Relaxed structures from a DFT study of a Si dangling bond (backed by three Si, a centre of the Pb family) near the interface of SiO2 on Si(001) (model 2)

They can include metastable forms and reference structures, such as a clean host or a free molecule. Learned potentials proposed many of the starting structures, and made any amorphous part.

A reaction's end (H8O85Si167), relaxed in r2SCAN:
260
Lattice="12.1738 0 0 0 12.1738 0 0.0833 -0.0539 29.9199" pbc="T T T"
H 12.158 8.197 0.073
Si 9.096 6.96 0.19
Si 7.037 10.73 0.557
H 3.398 0.332 0.663
Si 4.146 5.245 0.669
O 7.867 7.891 0.714
O 8.678 5.535 0.844
Si 0.833 0.362 0.861
O 3.486 1.203 1.071
Si 10.096 2.983 1.084
O 3.947 6.806 1.057
Si 11.19 7.743 1.09
O 1.931 11.324 1.116
Si 5.033 1.797 1.215
Si 0.057 4.059 1.194
Si 10.852 11.599 1.306
O 2.984 9.075 1.887
Si 7.324 8.827 1.964
Si 6.196 0.056 2.234
Si 8.757 4.585 2.185
Si 1.116 2.292 2.317
Si 4.751 3.766 2.388
Si 12.081 6.038 2.44
Si 3.566 7.634 2.413
Si 9.912 1.144 2.503
Si 10.989 9.615 2.495
Si 2.476 10.528 2.453
Si 6.763 4.282 3.524
Si 5.596 8.001 3.524
Si 9.03 9.169 3.648
Si 4.336 11.502 3.581
Si 7.947 0.648 3.676
Si 2.956 2.977 3.67
Si 1.813 6.655 3.691
Si 10.286 5.448 3.796
Si 11.634 1.809 3.898
Si 0.625 10.204 3.853
Si 6.144 6.121 4.902
Si 3.682 1.152 4.975
Si 7.314 2.483 4.995
Si 2.403 4.818 5.04
Si 9.648 7.325 5.048
Si 4.939 9.73 5.005
Si 8.51 10.981 5.045
Si 0.05 12.1 5.144
Si 10.964 3.656 5.164
Si 1.235 8.405 5.17
Si 5.491 1.825 6.349
Si 4.298 5.468 6.306
Si 1.902 0.555 6.423
Si 9.112 3.033 6.438
Si 7.866 6.691 6.414
Si 11.511 7.87 6.436
Si 3.113 9.089 6.401
Si 6.704 10.358 6.409
Si 10.348 11.528 6.427
Si 0.624 4.263 6.48
Si 6.103 0.011 7.744
Si 4.885 3.651 7.72
Si 3.69 7.264 7.743
Si 9.745 1.189 7.772
Si 1.254 2.393 7.773
Si 8.502 4.866 7.781
Si 12.152 6.076 7.823
Si 7.284 8.525 7.769
Si 10.95 9.711 7.791
Si 2.489 10.911 7.779
Si 7.927 0.579 9.12
Si 11.591 1.774 9.126
Si 3.071 3.033 9.12
Si 6.688 4.242 9.136
Si 1.842 6.709 9.123
Si 5.471 7.909 9.136
Si 9.113 9.112 9.129
Si 0.63 10.323 9.123
Si 4.299 11.566 9.125
Si 10.327 5.453 9.163
Si 3.672 1.198 10.498
Si 7.294 2.384 10.476
Si 10.951 3.593 10.474
Si 2.448 4.87 10.463
Si 6.103 6.094 10.485
Si 9.732 7.31 10.497
Si 1.234 8.527 10.514
Si 4.878 9.751 10.495
Si 8.534 10.939 10.496
Si 12.201 12.127 10.516
Si 9.123 2.956 11.823
Si 0.608 4.246 11.796
Si 4.277 5.479 11.826
Si 6.703 10.362 11.849
Si 1.864 0.56 11.881
Si 5.489 1.786 11.875
Si 7.916 6.724 11.859
Si 11.55 7.934 11.86
Si 3.052 9.181 11.873
Si 10.369 11.498 11.878
Si 1.255 2.436 13.146
Si 8.506 4.821 13.101
Si 12.128 6.067 13.137
Si 9.717 1.13 13.219
Si 4.908 3.653 13.183
Si 3.692 7.332 13.151
Si 7.358 8.595 13.229
Si 10.984 9.716 13.331
Si 6.041 12.121 13.271
Si 2.436 10.939 13.356
Si 1.804 6.737 14.388
Si 11.603 1.791 14.457
Si 3.088 3.033 14.507
Si 6.745 4.264 14.536
Si 10.276 5.426 14.473
Si 5.524 7.955 14.52
Si 7.875 0.515 14.608
Si 9.141 9.162 14.717
Si 0.603 10.342 14.774
Si 4.274 11.496 14.756
Si 2.547 4.978 15.695
Si 10.974 3.597 15.783
Si 6.356 6.198 15.826
Si 7.404 2.443 15.861
Si 9.406 7.108 15.884
Si 12.153 0.14 16.024
Si 3.674 1.277 15.968
Si 1.159 8.345 15.985
Si 4.864 9.566 16.123
Si 8.492 10.983 16.171
O 7.872 6.648 16.447
Si 0.615 4.478 16.951
Si 4.223 6.028 17.039
Si 11.488 7.281 17.147
Si 5.571 1.985 17.206
Si 9.356 2.606 17.197
Si 10.105 0.279 17.26
Si 1.802 0.899 17.348
Si 3.214 8.222 17.296
O 12.13 5.846 17.61
Si 6.748 9.955 17.557
O 5.309 3.325 18.092
H 2.166 11.944 18.242
O 6.041 0.848 18.26
Si 1.458 2.987 18.506
O 11.333 8.066 18.556
O 9.143 3.379 18.656
Si 4.26 4.395 18.707
O 3.009 8.539 18.901
O 2.882 3.598 19.046
Si 6.027 11.61 19.033
O 9.906 10.166 19.173
Si 7.273 8.389 19.366
Si 10.49 11.658 19.416
O 6.252 7.114 19.503
O 8.83 7.852 19.451
Si 10.24 8.649 19.569
O 4.532 11.394 19.637
O 0.456 2.897 19.779
O 12.06 11.676 19.878
O 4.865 4.931 20.108
Si 8.904 3.218 20.255
O 7.066 11.698 20.28
O 7.897 1.984 20.508
Si 2.944 8.34 20.509
H 7.038 9.2 20.583
O 9.65 0.069 20.676
Si 5.372 6.361 20.66
O 2.324 0.035 20.82
O 1.442 7.939 20.95
Si 8.121 0.475 21.042
O 10.311 2.902 20.983
O 8.238 4.508 20.983
O 4.066 7.268 21.001
O 10.97 8.689 21.001
Si 3.654 11.284 20.985
Si 11.898 2.752 21.203
O 3.255 9.746 21.226
Si 0.748 12.106 21.194
Si 12.198 7.925 21.731
O 0.16 1.312 21.791
O 11.725 6.384 21.78
O 6.302 6 21.945
O 4.545 11.732 22.25
O 0.166 3.864 22.271
Si 7.329 4.789 22.311
O 0.65 10.982 22.326
H 7.933 0.364 22.49
O 6.577 3.41 22.741
Si 12.02 5.295 22.924
O 0.116 8.63 23.2
O 8.223 5.218 23.598
Si 12.204 10.206 23.582
O 1.148 5.819 23.71
Si 4.586 0.028 23.786
O 4.948 1.592 23.774
O 10.688 10.736 23.802
O 10.798 5.294 23.959
Si 6.101 2.662 24.1
O 3.13 11.941 24.456
Si 9.426 4.806 24.611
O 5.69 11.429 24.66
O 7.32 1.878 24.842
O 9.547 3.193 24.768
O 8.17 10.624 24.768
O 6.236 8.899 24.943
O 0.934 10.514 24.903
O 5.498 6.378 24.977
Si 9.69 11.083 25.029
O 5.474 3.775 25.07
O 3.163 5.158 25.114
O 9.634 0.529 25.225
Si 1.588 5.444 25.206
Si 6.692 10.39 25.359
Si 8.824 1.921 25.454
Si 4.693 5.087 25.543
Si 2.343 11.022 25.523
O 0.77 4.091 25.632
Si 5.986 7.62 25.885
O 9.236 5.535 26.049
O 3.256 9.77 25.97
O 2.694 2.468 26.112
O 1.275 6.701 26.178
O 10.25 10.153 26.229
H 2.979 1.569 26.299
Si 1.242 2.927 26.663
O 7.359 7.289 26.673
O 0.292 1.597 26.882
O 2.095 11.913 26.863
O 8.775 2.204 27.043
O 4.826 7.944 26.969
O 6.651 10.517 26.993
O 4.764 5.145 27.155
Si 8.304 6.109 27.244
Si 3.7 9.025 27.349
O 11.985 8.481 27.503
Si 1.076 7.437 27.605
Si 11.087 9.841 27.566
Si 0.791 0.26 27.692
O 7.369 4.898 27.765
O 11.991 11.164 27.807
O 5.71 2.905 28.016
O 2.396 8.315 27.988
O 1.295 3.677 28.081
Si 5.855 4.506 28.148
O 5.556 0.297 28.303
H 3.489 2.239 28.326
O 4.398 10.09 28.37
Si 5.844 10.863 28.385
O 9.368 0.104 28.473
Si 8.957 1.671 28.541
O 9.17 6.701 28.486
O 0.907 6.241 28.703
O 9.992 9.747 28.778
H 3.176 1.878 28.89
Si 5.99 1.689 29.04
O 1.138 0.712 29.206
Si 1.349 4.756 29.262
O 7.579 1.715 29.374
O 9.972 2.603 29.385
O 5.533 5.068 29.624
Si 9.387 11.062 29.59
O 2.896 4.764 29.777

A reaction's end (H8O85Si167), relaxed in HSE06:
260
Lattice="12.1738 0 0 0 12.1738 0 0.0833 -0.0539 29.9199" pbc="T T T"
H 12.091 8.161 0.077
Si 9.047 6.951 0.245
H 3.495 11.412 0.32
H 4.052 10.011 0.373
Si 7.069 10.76 0.515
O 4.31 10.928 0.505
Si 4.094 5.271 0.693
O 7.823 7.918 0.702
Si 0.863 0.433 0.862
O 8.602 5.573 0.96
Si 10.044 3.017 1.121
O 3.852 6.815 1.118
Si 11.139 7.766 1.128
H 3.519 1.258 1.19
Si 4.927 1.745 1.246
Si 12.172 4.125 1.243
O 1.917 11.428 1.286
Si 10.877 11.654 1.298
Si 7.303 8.866 1.951
O 2.891 9.085 1.973
Si 6.165 0.032 2.229
Si 1.111 2.365 2.314
Si 8.726 4.596 2.267
Si 4.741 3.758 2.374
Si 9.9 1.163 2.515
Si 12.028 6.082 2.5
Si 3.505 7.646 2.483
Si 10.983 9.666 2.501
Si 2.468 10.564 2.575
Si 5.572 8.029 3.532
Si 6.726 4.281 3.559
Si 9.013 9.202 3.642
Si 4.358 11.504 3.649
Si 7.913 0.675 3.666
Si 2.956 3.006 3.686
Si 1.766 6.665 3.754
Si 11.635 1.821 3.893
Si 10.256 5.465 3.856
Si 0.592 10.214 3.911
Si 6.115 6.14 4.91
Si 3.672 1.17 4.996
Si 7.294 2.49 5.016
Si 8.48 11.007 5.041
Si 2.381 4.825 5.075
Si 9.62 7.362 5.066
Si 4.927 9.725 5.054
Si 10.959 3.659 5.182
Si 1.2 8.416 5.221
Si 0.027 12.123 5.167
Si 4.28 5.484 6.322
Si 1.886 0.572 6.436
Si 5.475 1.841 6.371
Si 9.099 3.04 6.447
Si 7.839 6.71 6.421
Si 3.09 9.096 6.431
Si 6.697 10.367 6.43
Si 10.316 11.547 6.432
Si 0.606 4.267 6.508
Si 11.475 7.882 6.467
Si 4.872 3.668 7.732
Si 6.085 0.02 7.755
Si 9.723 1.201 7.783
Si 1.24 2.399 7.791
Si 8.489 4.88 7.779
Si 12.128 6.084 7.839
Si 3.67 7.271 7.762
Si 7.269 8.536 7.786
Si 10.924 9.733 7.801
Si 2.471 10.926 7.79
Si 7.908 0.588 9.126
Si 11.574 1.778 9.131
Si 3.059 3.043 9.128
Si 6.678 4.254 9.137
Si 1.822 6.716 9.133
Si 5.455 7.919 9.144
Si 9.097 9.122 9.14
Si 0.611 10.335 9.126
Si 4.282 11.577 9.131
Si 10.305 5.46 9.171
Si 3.659 1.208 10.499
Si 7.278 2.393 10.475
Si 10.933 3.598 10.472
Si 2.433 4.878 10.465
Si 6.092 6.103 10.484
Si 9.718 7.319 10.5
Si 1.218 8.537 10.513
Si 4.86 9.76 10.496
Si 8.516 10.949 10.499
Si 12.186 12.135 10.519
Si 9.109 2.957 11.817
Si 0.592 4.251 11.789
Si 4.267 5.485 11.819
Si 6.685 10.371 11.844
Si 1.852 0.566 11.877
Si 5.476 1.793 11.872
Si 7.903 6.731 11.858
Si 11.538 7.94 11.857
Si 3.036 9.189 11.869
Si 10.355 11.502 11.874
Si 1.241 2.442 13.133
Si 8.495 4.821 13.088
Si 12.116 6.07 13.127
Si 3.683 7.338 13.138
Si 9.703 1.132 13.209
Si 4.897 3.66 13.172
Si 7.344 8.604 13.216
Si 10.976 9.723 13.323
Si 2.424 10.946 13.349
Si 6.023 12.126 13.264
Si 11.593 1.792 14.439
Si 1.796 6.739 14.368
Si 3.075 3.039 14.486
Si 6.737 4.262 14.521
Si 10.267 5.42 14.456
Si 5.512 7.962 14.504
Si 7.864 0.512 14.59
Si 9.129 9.165 14.694
Si 4.259 11.499 14.75
Si 0.596 10.347 14.763
Si 2.54 4.982 15.672
Si 7.393 2.435 15.841
Si 10.968 3.593 15.766
Si 6.354 6.203 15.796
Si 3.656 1.288 15.947
Si 9.397 7.11 15.851
Si 12.148 0.148 16.005
Si 1.155 8.345 15.961
Si 4.854 9.566 16.112
Si 8.482 10.98 16.143
O 7.866 6.653 16.415
Si 0.609 4.482 16.929
Si 4.226 6.032 16.999
Si 11.48 7.283 17.107
Si 10.095 0.271 17.221
Si 5.554 1.987 17.182
Si 9.345 2.595 17.166
Si 1.786 0.927 17.333
Si 3.206 8.209 17.274
Si 6.746 9.961 17.532
O 12.11 5.847 17.566
O 5.318 3.341 18.048
O 5.99 0.847 18.243
H 2.161 11.974 18.221
Si 1.464 3.018 18.499
O 11.331 8.065 18.512
O 9.126 3.357 18.625
Si 4.277 4.409 18.673
O 2.986 8.475 18.884
O 2.9 3.617 19.004
Si 6.015 11.608 19.007
O 9.94 10.158 19.16
Si 7.287 8.405 19.345
O 8.837 7.86 19.419
Si 10.492 11.66 19.377
O 6.262 7.138 19.494
Si 10.255 8.636 19.543
O 4.532 11.346 19.612
O 0.502 2.968 19.8
O 12.063 11.723 19.819
O 4.888 4.943 20.07
Si 8.912 3.203 20.226
O 7.058 11.707 20.245
O 7.898 1.983 20.502
Si 2.936 8.297 20.493
O 9.642 0.065 20.628
Si 5.396 6.362 20.642
H 7.069 9.226 20.556
O 2.334 0.019 20.779
O 10.328 2.871 20.92
Si 8.12 0.467 21.012
O 8.271 4.497 20.964
O 4.085 7.258 20.994
O 1.448 7.865 20.951
O 10.987 8.635 20.97
Si 3.647 11.248 20.954
Si 0.756 12.113 21.141
Si 11.906 2.759 21.192
O 3.22 9.718 21.184
Si 12.205 7.893 21.733
O 0.19 1.318 21.752
O 6.338 5.99 21.915
O 11.71 6.366 21.853
O 0.631 10.968 22.242
O 4.538 11.676 22.22
O 0.097 3.841 22.314
Si 7.378 4.795 22.296
H 7.944 0.335 22.458
O 6.628 3.429 22.759
Si 12.018 5.273 22.985
O 0.13 8.641 23.176
Si 12.22 10.223 23.528
O 8.303 5.234 23.558
Si 4.62 -0.013 23.749
O 5.03 1.539 23.69
O 1.184 5.744 23.727
O 10.713 10.757 23.767
Si 6.142 2.623 24.076
O 10.851 5.297 24.085
O 3.168 11.959 24.432
Si 9.437 4.802 24.636
O 5.716 11.348 24.595
O 8.232 10.648 24.72
O 7.354 1.849 24.832
O 9.551 3.191 24.765
O 0.954 10.562 24.825
O 5.728 6.275 24.921
O 3.288 5.265 25.014
O 6.391 8.856 24.95
Si 9.742 11.105 25.009
O 5.461 3.685 25.07
O 9.683 0.544 25.231
Si 1.7 5.39 25.199
Si 6.769 10.384 25.326
Si 8.849 1.915 25.458
Si 4.793 5.076 25.482
Si 2.382 10.996 25.453
O 1.073 3.952 25.639
Si 6.081 7.559 25.837
O 3.259 9.674 25.756
O 9.172 5.48 26.086
O 1.284 6.599 26.195
O 10.318 10.19 26.21
O 2.946 2.398 26.695
Si 1.423 2.902 26.828
O 7.349 7.241 26.784
O 4.78 7.81 26.755
O 0.497 1.551 26.869
O 6.759 10.585 26.945
O 2.163 11.714 26.884
O 8.777 2.213 27.041
O 4.776 5.133 27.097
Si 3.727 8.953 27.128
H 3.685 2.707 27.225
Si 8.271 6.027 27.313
O 12.029 8.507 27.479
Si 1.099 7.436 27.569
Si 11.136 9.878 27.558
Si 0.935 0.206 27.692
O 7.32 4.806 27.815
O 12.018 11.205 27.847
O 2.44 8.309 27.868
O 5.431 2.922 28.133
O 4.508 9.988 28.087
O 5.506 0.287 28.236
O 1.135 3.713 28.18
Si 5.779 4.51 28.179
Si 5.873 10.863 28.313
O 9.32 0.159 28.528
Si 8.877 1.712 28.558
O 9.145 6.596 28.556
O 0.932 6.309 28.737
O 10.029 9.791 28.757
Si 5.858 1.644 29.049
O 1.311 0.666 29.207
O 7.45 1.784 29.304
Si 1.295 4.819 29.322
O 9.849 2.659 29.434
O 5.457 5.166 29.611
Si 9.412 11.084 29.595
O 2.855 4.754 29.8

A reaction's end (H8O85Si167), relaxed in HSE06:
260
Lattice="12.1738 0 0 0 12.1738 0 0.0833 -0.0539 29.9199" pbc="T T T"
H 12.135 8.178 0.09
Si 9.076 6.95 0.214
Si 7.042 10.727 0.569
Si 4.141 5.247 0.686
O 7.854 7.885 0.738
H 3.355 0.335 0.783
Si 0.83 0.358 0.882
O 8.667 5.533 0.881
O 3.48 1.226 1.129
Si 10.085 2.983 1.106
O 3.964 6.804 1.087
Si 11.171 7.733 1.112
O 1.946 11.338 1.148
Si 5.034 1.792 1.238
Si 0.044 4.06 1.216
Si 10.856 11.59 1.336
O 2.984 9.074 1.911
Si 7.321 8.829 1.982
Si 6.198 0.048 2.248
Si 8.758 4.583 2.216
Si 1.113 2.294 2.327
Si 4.758 3.766 2.4
Si 3.568 7.635 2.433
Si 9.913 1.14 2.52
Si 12.072 6.036 2.462
Si 10.987 9.605 2.518
Si 2.478 10.524 2.477
Si 6.763 4.28 3.544
Si 5.596 8.005 3.542
Si 4.341 11.499 3.598
Si 7.946 0.647 3.688
Si 2.958 2.977 3.675
Si 1.81 6.654 3.703
Si 9.026 9.168 3.664
Si 10.284 5.447 3.819
Si 11.635 1.811 3.908
Si 0.624 10.199 3.868
Si 6.146 6.122 4.913
Si 3.683 1.153 4.981
Si 7.314 2.481 5.006
Si 2.404 4.816 5.046
Si 4.942 9.73 5.021
Si 9.646 7.327 5.062
Si 8.51 10.982 5.055
Si 0.049 12.1 5.15
Si 10.966 3.654 5.177
Si 1.236 8.402 5.182
Si 4.298 5.467 6.309
Si 1.903 0.555 6.425
Si 5.49 1.824 6.355
Si 9.113 3.03 6.445
Si 7.866 6.691 6.424
Si 11.511 7.869 6.443
Si 3.114 9.088 6.408
Si 6.707 10.359 6.418
Si 10.349 11.527 6.432
Si 0.627 4.263 6.486
Si 6.103 0.012 7.746
Si 4.886 3.652 7.721
Si 3.691 7.262 7.744
Si 9.747 1.188 7.773
Si 1.257 2.391 7.773
Si 8.504 4.864 7.784
Si 12.153 6.075 7.825
Si 7.284 8.525 7.773
Si 10.951 9.711 7.793
Si 2.489 10.911 7.779
Si 7.928 0.578 9.117
Si 11.594 1.772 9.121
Si 3.073 3.032 9.117
Si 6.689 4.241 9.134
Si 1.843 6.71 9.121
Si 5.471 7.908 9.134
Si 9.114 9.111 9.128
Si 0.632 10.323 9.12
Si 4.298 11.567 9.121
Si 10.328 5.452 9.161
Si 3.674 1.198 10.491
Si 7.295 2.382 10.468
Si 10.953 3.591 10.466
Si 2.451 4.87 10.455
Si 6.105 6.093 10.478
Si 9.733 7.31 10.492
Si 1.236 8.527 10.508
Si 4.878 9.751 10.487
Si 8.536 10.939 10.49
Si 0.029 12.127 10.509
Si 9.125 2.952 11.81
Si 0.61 4.247 11.783
Si 4.28 5.479 11.815
Si 6.703 10.364 11.836
Si 1.866 0.56 11.871
Si 5.491 1.784 11.864
Si 7.917 6.724 11.85
Si 11.552 7.935 11.85
Si 3.054 9.183 11.862
Si 10.372 11.497 11.867
Si 1.256 2.437 13.128
Si 8.508 4.816 13.083
Si 12.129 6.066 13.121
Si 3.696 7.334 13.135
Si 9.718 1.127 13.203
Si 4.913 3.653 13.166
Si 7.359 8.599 13.211
Si 10.988 9.718 13.318
Si 2.438 10.939 13.343
Si 6.041 12.12 13.258
Si 11.605 1.79 14.435
Si 1.806 6.74 14.365
Si 3.09 3.034 14.481
Si 6.75 4.259 14.517
Si 10.278 5.418 14.451
Si 5.526 7.959 14.501
Si 7.879 0.511 14.59
Si 9.14 9.165 14.694
Si 4.274 11.495 14.741
Si 0.608 10.343 14.758
Si 2.553 4.981 15.664
Si 7.408 2.435 15.841
Si 10.977 3.592 15.761
Si 6.365 6.2 15.793
Si 9.408 7.107 15.848
Si 3.673 1.282 15.943
Si 12.16 0.145 16
Si 1.161 8.343 15.963
Si 4.867 9.565 16.107
Si 8.494 10.982 16.15
O 7.878 6.649 16.412
Si 0.621 4.481 16.916
Si 4.233 6.033 16.995
Si 11.486 7.277 17.112
Si 10.113 0.277 17.227
Si 5.567 1.988 17.18
Si 9.358 2.6 17.172
Si 1.801 0.92 17.325
Si 3.216 8.214 17.27
Si 6.747 9.968 17.54
O 12.125 5.843 17.561
O 5.319 3.342 18.043
O 6.01 0.856 18.247
H 2.169 11.974 18.227
Si 1.471 3.011 18.482
O 11.325 8.042 18.527
O 9.136 3.361 18.634
Si 4.277 4.409 18.667
O 3.003 8.499 18.879
O 2.901 3.615 19.001
Si 6.022 11.62 19.018
O 9.956 10.166 19.132
O 8.832 7.879 19.441
Si 7.279 8.413 19.355
Si 10.511 11.662 19.384
O 6.26 7.14 19.499
Si 10.255 8.648 19.544
O 4.542 11.389 19.642
O 0.491 2.947 19.769
O 12.075 11.709 19.855
O 4.883 4.945 20.065
Si 8.919 3.213 20.236
O 7.073 11.709 20.252
O 7.919 1.981 20.511
Si 2.944 8.318 20.487
O 9.657 0.058 20.637
Si 5.386 6.364 20.64
H 7.046 9.232 20.566
O 2.333 0.024 20.815
O 10.337 2.906 20.939
O 1.449 7.912 20.941
Si 8.137 0.467 21.02
O 8.256 4.497 20.975
O 4.075 7.26 20.987
O 10.989 8.682 20.971
Si 3.655 11.266 20.98
Si 11.92 2.781 21.18
O 3.245 9.73 21.191
Si 0.755 12.126 21.177
Si 12.207 7.928 21.722
O 0.192 1.344 21.761
O 11.717 6.397 21.807
O 6.314 5.987 21.92
O 0.154 3.882 22.268
Si 7.341 4.78 22.297
O 0.623 11.018 22.316
O 4.53 11.688 22.261
H 7.959 0.333 22.467
O 6.584 3.409 22.732
Si 12.011 5.302 22.941
O 0.128 8.657 23.176
O 8.231 5.207 23.587
Si 12.206 10.226 23.571
O 4.974 1.569 23.741
O 1.136 5.814 23.734
Si 4.599 0.01 23.786
O 10.69 10.736 23.82
O 10.793 5.289 23.979
Si 6.1 2.659 24.084
O 3.155 11.949 24.483
Si 9.417 4.808 24.622
O 5.705 11.412 24.654
O 7.318 1.895 24.846
O 9.541 3.199 24.801
O 8.177 10.607 24.788
O 0.95 10.529 24.88
O 5.439 3.763 25.037
O 5.497 6.368 24.98
O 6.243 8.885 24.959
Si 9.69 11.083 25.042
O 3.152 5.171 25.131
O 9.618 0.528 25.225
Si 1.578 5.447 25.229
Si 6.697 10.377 25.369
Si 8.815 1.921 25.468
Si 4.685 5.079 25.537
Si 2.344 11.03 25.529
O 0.768 4.097 25.667
Si 5.975 7.607 25.894
O 3.24 9.776 25.993
O 9.21 5.544 26.053
O 2.685 2.469 26.151
O 1.26 6.702 26.197
O 10.256 10.164 26.246
H 2.938 1.556 26.292
Si 1.237 2.935 26.697
O 7.333 7.275 26.703
O 0.289 1.607 26.919
O 2.08 11.925 26.861
O 4.801 7.931 26.958
O 6.643 10.514 27
O 8.766 2.181 27.059
O 4.772 5.123 27.146
Si 8.286 6.1 27.263
Si 3.692 9.018 27.358
O 11.982 8.488 27.523
Si 1.067 7.439 27.621
Si 11.087 9.848 27.582
Si 0.789 0.262 27.71
O 7.361 4.882 27.78
O 11.993 11.166 27.82
O 5.7 2.893 28.036
O 2.39 8.31 27.999
O 1.297 3.684 28.113
Si 5.846 4.491 28.154
O 5.54 0.28 28.321
H 3.487 2.207 28.353
O 4.408 10.063 28.383
Si 5.842 10.852 28.396
O 9.382 0.112 28.514
O 9.146 6.686 28.511
Si 8.944 1.668 28.563
O 0.897 6.247 28.721
O 9.997 9.756 28.794
H 3.193 1.859 28.937
Si 5.971 1.671 29.053
O 1.135 0.696 29.227
Si 1.337 4.767 29.289
O 7.559 1.689 29.381
O 9.936 2.618 29.41
O 5.509 5.062 29.621
Si 9.393 11.063 29.615
O 2.873 4.782 29.823
